Relaxed structures: Pnnm Pd2B(110) on I41/amd ScVO4(100)

2 cells of Pd2B(110) on 1 of ScVO4(100), with [001] along [001]; the film is strained by −2.5% and −2.7% in the plane and +2.4% along its normal. The learned potential PET-MAD placed the film on the substrate, for up to three pairs of terminations. DFT then relaxed up to 6 Å on each side of the interface, with the rest of the substrate held and the rest of the film rigid, and the same atoms of each slab alone.

The interface (16 B, 48 O, 32 Pd, 12 Sc and 12 V atoms), relaxed in r2SCAN+rVV10:
120
Lattice="6.1175 0 0 0 6.7749 0 0 0 48" pbc="T T F"
O 4.899 3.384 6.919
O 5.814 6.774 6.922
O 3.472 1.291 8.022
O 1.122 2.09 8.019
O 1.123 4.68 8.016
O 3.473 5.478 8.018
V 6.099 3.385 8.066
V 4.614 6.772 8.07
Sc 3.128 3.385 8.242
Sc 1.468 6.772 8.239
O 5.047 3.386 9.45
O 5.665 6.769 9.452
O 2.638 3.387 10.237
O 1.953 6.771 10.238
V 3.06 0 11.54
O 4.147 1.305 11.539
O 0.444 2.082 11.54
V 1.531 3.386 11.54
Sc 4.611 3.388 11.514
O 0.441 4.69 11.541
O 4.147 5.47 11.544
Sc 6.102 6.774 11.515
O 1.966 0 12.837
O 2.622 3.387 12.837
O 5.681 0 13.607
O 5.025 3.387 13.607
Sc 1.529 0 14.916
V 4.588 0 14.916
O 3.495 1.309 14.916
O 1.093 2.079 14.916
V 0 3.387 14.916
Sc 3.059 3.387 14.916
O 1.093 4.696 14.916
O 3.495 5.466 14.916
O 5.681 0 16.224
O 5.025 3.387 16.224
O 1.966 0 16.995
O 2.622 3.387 16.995
Sc 0 0 18.303
V 3.059 0 18.303
O 4.152 1.309 18.303
O 0.436 2.079 18.303
V 1.529 3.387 18.303
Sc 4.588 3.387 18.303
O 0.436 4.696 18.303
O 4.152 5.466 18.303
O 1.966 0 19.612
O 2.622 3.387 19.612
O 5.681 0 20.382
O 5.025 3.387 20.382
V 4.59 0 21.682
O 3.509 1.313 21.685
O 1.074 2.069 21.701
Sc 3.054 3.393 21.672
V 6.116 3.388 21.685
O 1.095 4.689 21.671
O 3.501 5.472 21.657
Sc 1.547 6.767 21.674
O 5.004 3.426 22.993
O 5.699 6.745 23
O 2.604 3.388 23.749
O 2.066 6.721 23.745
Sc 6.092 0.026 25
Sc 4.54 3.345 24.999
O 0.346 2.115 25.096
V 1.535 3.373 25.092
O 0.464 4.719 25.139
O 4.16 1.26 25.151
V 3.005 6.759 25.161
O 4.173 5.454 25.374
O 1.726 0.098 26.281
O 2.722 3.297 26.286
Pd 4.423 5.316 27.785
Pd 1.33 5.449 27.888
Pd 2.862 3.067 28.759
Pd 5.933 3.071 28.787
B 4.398 1.75 29.115
B 1.338 1.732 29.168
B 2.887 5.14 29.188
B 5.915 5.128 29.18
Pd 5.907 0.435 29.513
Pd 2.89 0.431 29.556
Pd 1.343 4.889 30.615
Pd 4.397 4.889 30.608
Pd 1.344 2.177 31.279
Pd 4.393 2.199 31.276
Pd 2.872 6.685 32.347
Pd 5.924 6.68 32.306
B 5.924 1.943 32.697
B 2.872 1.956 32.71
B 1.338 5.339 32.709
B 4.399 5.333 32.707
Pd 2.866 3.994 33.095
Pd 5.93 3.988 33.081
Pd 1.339 1.707 34.135
Pd 4.398 1.707 34.135
Pd 1.338 5.815 34.82
Pd 4.397 5.815 34.82
Pd 2.868 3.551 35.882
Pd 5.927 3.551 35.882
B 1.337 2.205 36.237
B 4.395 2.205 36.237
B 2.867 5.59 36.25
B 5.926 5.59 36.25
Pd 2.866 0.859 36.618
Pd 5.925 0.859 36.618
Pd 1.339 5.346 37.671
Pd 4.397 5.346 37.671
Pd 1.339 2.653 38.327
Pd 4.398 2.653 38.327
Pd 2.867 0.298 39.414
Pd 5.925 0.298 39.414
B 2.869 2.378 39.776
B 5.928 2.378 39.776
B 1.335 5.774 39.848
B 4.394 5.774 39.848
Pd 2.864 4.446 40.227
Pd 5.923 4.446 40.227
Pd 1.339 2.119 41.083
Pd 4.398 2.119 41.083

The slab of I41/amd ScVO4(100) alone (48 O, 12 Sc and 12 V atoms), relaxed in r2SCAN+rVV10:
72
Lattice="6.1175 0 0 0 6.7749 0 0 0 33.6" pbc="T T F"
O 4.899 3.384 7.111
O 5.814 6.774 7.113
O 3.472 1.291 8.213
O 1.122 2.09 8.21
O 1.123 4.68 8.207
O 3.473 5.478 8.209
V 6.099 3.385 8.258
V 4.614 6.772 8.261
Sc 3.128 3.385 8.433
Sc 1.468 6.772 8.431
O 5.047 3.386 9.641
O 5.665 6.769 9.643
O 2.638 3.387 10.428
O 1.953 6.771 10.429
V 3.06 0 11.732
O 4.147 1.305 11.73
O 0.444 2.082 11.731
V 1.531 3.386 11.731
Sc 4.611 3.388 11.705
O 0.441 4.69 11.732
O 4.147 5.47 11.735
Sc 6.102 6.774 11.707
O 1.966 0 13.028
O 2.622 3.387 13.028
O 5.681 0 13.799
O 5.025 3.387 13.799
Sc 1.529 0 15.107
V 4.588 0 15.107
O 3.495 1.309 15.107
O 1.093 2.079 15.107
V 0 3.387 15.107
Sc 3.059 3.387 15.107
O 1.093 4.696 15.107
O 3.495 5.466 15.107
O 5.681 0 16.416
O 5.025 3.387 16.416
O 1.966 0 17.186
O 2.622 3.387 17.186
Sc 0 0 18.495
V 3.059 0 18.495
O 4.152 1.309 18.495
O 0.436 2.079 18.495
V 1.529 3.387 18.495
Sc 4.588 3.387 18.495
O 0.436 4.696 18.495
O 4.152 5.466 18.495
O 1.966 0 19.803
O 2.622 3.387 19.803
O 5.681 0 20.573
O 5.025 3.387 20.573
Sc 1.542 0.001 21.894
V 4.588 0.001 21.872
O 3.503 1.309 21.869
O 1.084 2.08 21.87
Sc 3.045 3.389 21.895
V 6.117 3.388 21.872
O 1.084 4.696 21.869
O 3.503 5.468 21.869
O 5.697 0.001 23.172
O 5.006 3.39 23.172
O 1.994 0.001 23.953
O 2.591 3.39 23.953
Sc 0.059 0.003 25.177
Sc 4.528 3.39 25.177
V 3.031 0.003 25.34
V 1.554 3.39 25.34
O 4.177 1.298 25.377
O 0.406 2.095 25.378
O 0.408 4.685 25.378
O 4.179 5.483 25.379
O 1.835 0.004 26.493
O 2.75 3.39 26.493

The strained slab of Pnnm Pd2B(110) alone (16 B and 32 Pd atoms), relaxed in r2SCAN+rVV10:
48
Lattice="6.1175 0 0 0 6.7749 0 0 0 26.88" pbc="T T F"
Pd 1.337 5.356 6.822
Pd 4.396 5.361 6.824
Pd 2.867 3.061 7.743
Pd 5.925 3.061 7.742
B 1.337 1.726 8.084
B 4.396 1.724 8.082
B 2.866 5.115 8.142
B 5.925 5.115 8.142
Pd 2.865 0.415 8.475
Pd 5.926 0.415 8.475
Pd 1.337 4.847 9.592
Pd 4.396 4.846 9.592
Pd 1.337 2.156 10.239
Pd 4.396 2.155 10.239
Pd 2.866 6.649 11.27
Pd 5.925 6.649 11.269
B 2.867 1.914 11.664
B 5.925 1.914 11.664
B 1.337 5.303 11.672
B 4.396 5.304 11.672
Pd 2.866 3.954 12.06
Pd 5.925 3.954 12.061
Pd 1.337 1.658 13.095
Pd 4.396 1.658 13.095
Pd 1.336 5.766 13.781
Pd 4.395 5.766 13.781
Pd 2.866 3.501 14.842
Pd 5.925 3.501 14.842
B 1.335 2.155 15.197
B 4.393 2.155 15.197
B 2.865 5.54 15.21
B 5.924 5.54 15.21
Pd 2.865 0.809 15.579
Pd 5.923 0.809 15.579
Pd 1.337 5.296 16.632
Pd 4.395 5.296 16.632
Pd 1.337 2.604 17.288
Pd 4.396 2.604 17.288
Pd 2.865 0.249 18.375
Pd 5.923 0.249 18.375
B 2.867 2.329 18.737
B 5.926 2.329 18.737
B 1.333 5.725 18.808
B 4.392 5.725 18.808
Pd 2.862 4.397 19.188
Pd 5.921 4.397 19.188
Pd 1.337 2.07 20.044
Pd 4.396 2.07 20.044
